Relaxed point defects in WReLaSrN6 (R3)

Each is one defect in a periodic cell, named by the atoms that it adds and removes. Nearby atoms may have rearranged, and its site needn't be the most stable one. Unless it was free, the lattice is the bulk crystal's, which may come from another functional.

One N vacancy (La8N47Re8Sr8W8), relaxed in r2SCAN:
79
Lattice="5.6676 9.8166 0 0 -19.6333 0 0 6.5444 -9.2858" pbc="T T T"
W 0.006 -3.311 -9.105
W 2.849 1.579 -9.066
W 0.195 6.491 -9.147
N 4.053 -4.459 -8.429
N 1.289 0.773 -8.406
N 4.11 5.703 -8.417
N 1.24 -8.927 -8.308
N 2.838 3.195 -8.16
N 5.587 8.202 -8.24
Sr 0.039 -6.569 -8.085
N 1.338 -4.104 -8.131
N 5.507 -1.798 -8.116
Sr 2.849 -1.707 -8.06
N 4.139 0.649 -8.124
Sr 0.106 3.197 -8.062
Sr 2.93 8.117 -8.067
N 1.307 5.592 -8.02
N 4.081 10.859 -8.033
Re 3.134 -4.843 -6.801
Re 0.106 -0.001 -6.758
Re 5.663 -0.024 -6.756
Re 2.969 4.87 -6.725
N 1.865 -6.055 -6.287
N 1.499 -10.585 -6.049
N 1.568 -0.77 -6.013
N 4.51 4.203 -6.04
N 2.985 6.538 -5.97
N 4.577 -5.576 -5.93
N 2.946 -3.314 -5.889
N 0.226 1.62 -5.926
N 5.6 1.604 -5.903
N 4.428 9.002 -5.826
La 0.149 -13.039 -5.694
La 2.872 -8.279 -5.718
La 0.056 -3.296 -5.653
N 4.368 -0.862 -5.726
N 1.735 4.024 -5.717
La 2.86 1.532 -5.61
W 5.664 3.18 -4.467
W 2.905 8.141 -4.455
W 0.052 -16.369 -4.413
W 2.919 -1.712 -4.424
N 1.37 -12.312 -3.729
N 4.248 -7.404 -3.709
N 0.077 -4.918 -3.681
N 1.323 -2.458 -3.724
N 2.811 -9.849 -3.584
N 1.412 -7.438 -3.581
N 4.18 2.494 -3.619
N 4.205 7.299 -3.476
N 0.142 -14.802 -3.38
Sr 0.076 -9.866 -3.411
Sr 2.869 -4.989 -3.439
N 4.199 -2.59 -3.414
Sr 0.05 -0.062 -3.394
N 2.826 -0.099 -3.437
N 1.438 2.335 -3.429
Sr 2.891 4.905 -3.341
Re 2.864 1.49 -2.28
Re 0.047 -13.133 -2.105
Re 2.859 -8.198 -2.136
Re 0.121 -3.315 -2.131
N 4.308 -9 -1.374
N 1.628 -4.041 -1.395
N 4.343 0.944 -1.364
N 0.077 -11.418 -1.327
N 2.961 -6.563 -1.35
N 0.106 -1.714 -1.277
La 2.824 -11.411 -1.167
N 1.518 -8.981 -1.212
N 2.805 3.23 -1.171
N 4.467 5.645 -1.187
N 1.675 -13.625 -1.137
N 4.495 -4.164 -1.106
La 2.904 -1.698 -1.063
La 5.64 -6.738 -0.983
N 1.491 0.72 -1.048
La 5.645 3.215 -1.023
W 2.744 4.638 -0.029
